Relaxed point defects in Rb3TbI6 (C2)

Each is one defect in a periodic cell, named by the atoms that it adds and removes. Nearby atoms may have rearranged, and its site needn't be the most stable one. Unless it was free, the lattice is the bulk crystal's, which may come from another functional.

One interstitial H atom (HI30Rb15Tb5, charge +1), relaxed in r2SCAN+rVV10:
51
Lattice="11.9407 0 -7.8043 0 -14.8302 0 -10.2329 -7.4151 -7.8391" pbc="T T T"
Tb 1.554 -12.27 -15.514
Rb 1.68 -17.536 -15.268
I 2.979 -10.239 -13.763
I 3.806 -20.015 -13.708
I -0.882 -12.287 -13.727
I 2.601 -14.347 -13.161
Rb 0.097 -9.436 -11.767
Rb 4.848 -17.212 -11.694
H 1.844 -13.569 -11.679
I 1.221 -12.596 -10.008
I -3.411 -19.95 -9.765
I -2.587 -14.636 -9.843
I 6.292 -14.471 -9.775
I 6.493 -10.192 -9.772
I 1.803 -7.058 -9.75
I -7.029 -22.048 -9.657
I 1.917 -17.718 -9.677
I -2.655 -10.44 -9.717
I 5.587 -5.123 -9.574
I -7.184 -17.739 -9.396
I -7.849 -12.59 -9.344
Rb 3.281 -9.964 -8.247
Rb -1.303 -17.539 -8.068
Tb -1.373 -12.576 -7.974
Rb -1.36 -7.46 -7.964
Rb -10.18 -22.192 -7.867
Tb 7.557 -12.372 -7.924
Tb -5.759 -19.956 -7.824
Rb -5.599 -14.903 -7.787
Rb 3.181 -14.889 -7.848
Rb -5.758 -10.057 -7.789
Tb 3.082 -5.049 -7.838
Rb 7.423 -2.503 -7.836
Rb 7.495 -7.407 -7.637
I 0.159 -10.45 -6.454
I -0.043 -14.672 -6.231
I 5.033 -12.39 -6.213
I -4.357 -17.834 -6.102
I 8.783 -14.492 -6.103
I 0.586 -5.075 -6.078
I -3.643 -12.464 -6.025
I -4.433 -7.216 -6.028
I 4.218 -7.234 -6.041
I 4.361 -2.963 -6.005
I 8.694 -10.333 -5.938
Rb -2.479 -9.564 -3.996
Rb 5.726 -9.739 -3.923
Rb 1.542 -2.364 -3.886
I -1.853 -12.37 -1.822
I -1.334 -2.87 -1.752
I -1.185 -7.223 -1.443

One interstitial H atom (HI30Rb15Tb5, charge -1), relaxed in r2SCAN+rVV10:
51
Lattice="11.9407 0 -7.8043 0 -14.8302 0 -10.2329 -7.4151 -7.8391" pbc="T T T"
Rb 1.679 -7.408 -15.566
I 3.026 -14.583 -13.921
I 3.718 -19.848 -13.822
I -0.758 -12.521 -13.827
I 2.89 -10.341 -13.809
Rb -4.171 -17.006 -11.701
Rb 4.59 -17.027 -11.727
Rb 0.098 -9.859 -11.508
I 1.259 -12.918 -9.883
I -3.038 -10.402 -9.859
I 1.85 -7.134 -9.76
I -2.548 -14.484 -9.695
I -7.096 -21.952 -9.621
I -3.271 -19.905 -9.582
I -6.998 -17.686 -9.586
I 1.817 -17.736 -9.571
I 6.258 -14.599 -9.573
I 5.536 -5.017 -9.624
I 6.111 -10.361 -9.489
H -0.141 -10.395 -8.691
Tb -1.104 -12.079 -8.045
Rb -5.662 -14.708 -7.868
Rb 2.747 -10.186 -7.903
Rb -1.291 -7.762 -7.904
Tb -5.749 -19.857 -7.833
Rb -1.349 -17.315 -7.839
Rb -5.881 -10.002 -7.768
Rb 7.451 -7.437 -7.799
Tb 3.039 -5.104 -7.837
Tb 11.911 -5.042 -7.81
Rb 3.159 -14.91 -7.692
Tb 7.481 -12.469 -7.742
Rb 7.499 -2.616 -7.716
I -3.657 -12.316 -6.156
I -0.019 -14.443 -6.106
I 4.231 -7.317 -6.1
I 0.546 -5.102 -6.097
I -4.506 -17.701 -6.047
I 8.844 -10.314 -6.05
I -4.483 -7.137 -6.027
I 4.349 -3.05 -5.972
I 8.751 -14.575 -5.911
I 5.035 -12.4 -5.937
I -0.025 -10.394 -5.606
Rb 1.45 -2.182 -3.982
Rb -3.018 -9.676 -3.86
I -2.034 -12.488 -1.787
I -1.328 -7.137 -1.822
I 2.396 -4.994 -1.843
I -1.323 -2.879 -1.75
Rb 0.033 -10.03 -0.102

One interstitial H atom (HI30Rb15Tb5, atomic moments summing to 0.6 μB), loosely relaxed in r2SCAN+rVV10:
51
Lattice="11.9407 0 -7.8043 0 -14.8302 0 -10.2329 -7.4151 -7.8391" pbc="T T T"
Rb 1.704 -7.404 -15.593
I 2.989 -14.581 -13.864
I 3.713 -19.849 -13.818
I -0.741 -12.51 -13.809
I 2.967 -10.345 -13.846
Rb -4.226 -17.053 -11.751
Rb 4.616 -17.046 -11.723
Rb 0.149 -9.711 -11.708
I -3.338 -19.877 -9.654
I -2.611 -14.553 -9.682
I 1.149 -12.629 -9.743
I -2.765 -10.345 -9.704
I 1.796 -7.181 -9.664
I -7.088 -21.96 -9.646
I -7.051 -17.706 -9.618
I 1.799 -17.744 -9.579
I 6.247 -14.593 -9.582
I 6.211 -10.356 -9.571
I 5.505 -5.052 -9.63
H -0.188 -10.559 -8.52
Rb -5.764 -14.785 -7.86
Tb -1.317 -12.401 -7.907
Rb 3.036 -10.096 -7.884
Rb -1.375 -7.462 -7.873
Tb -5.787 -19.851 -7.842
Rb -1.362 -17.404 -7.84
Tb 7.515 -12.469 -7.781
Rb -5.829 -10 -7.827
Rb 7.481 -7.424 -7.81
Tb 3.047 -5.08 -7.822
Tb 11.926 -5.05 -7.81
Rb 3.118 -14.885 -7.742
Rb 7.48 -2.634 -7.743
I -4.505 -17.709 -6.077
I -3.769 -12.41 -6.06
I 8.826 -10.32 -6.051
I 8.762 -14.579 -5.952
I -0.078 -14.525 -6.047
I 5.064 -12.452 -5.968
I -0.054 -10.322 -5.964
I 4.282 -7.234 -6.039
I -4.518 -7.136 -6.029
I 0.583 -5.073 -6.025
I 4.34 -3.005 -5.982
Rb -2.938 -9.654 -3.901
Rb 1.468 -2.224 -3.913
I -1.995 -12.484 -1.822
I -1.298 -7.145 -1.826
I 2.424 -5.027 -1.837
I -1.317 -2.887 -1.731
Rb 0.016 -10.026 -0.051
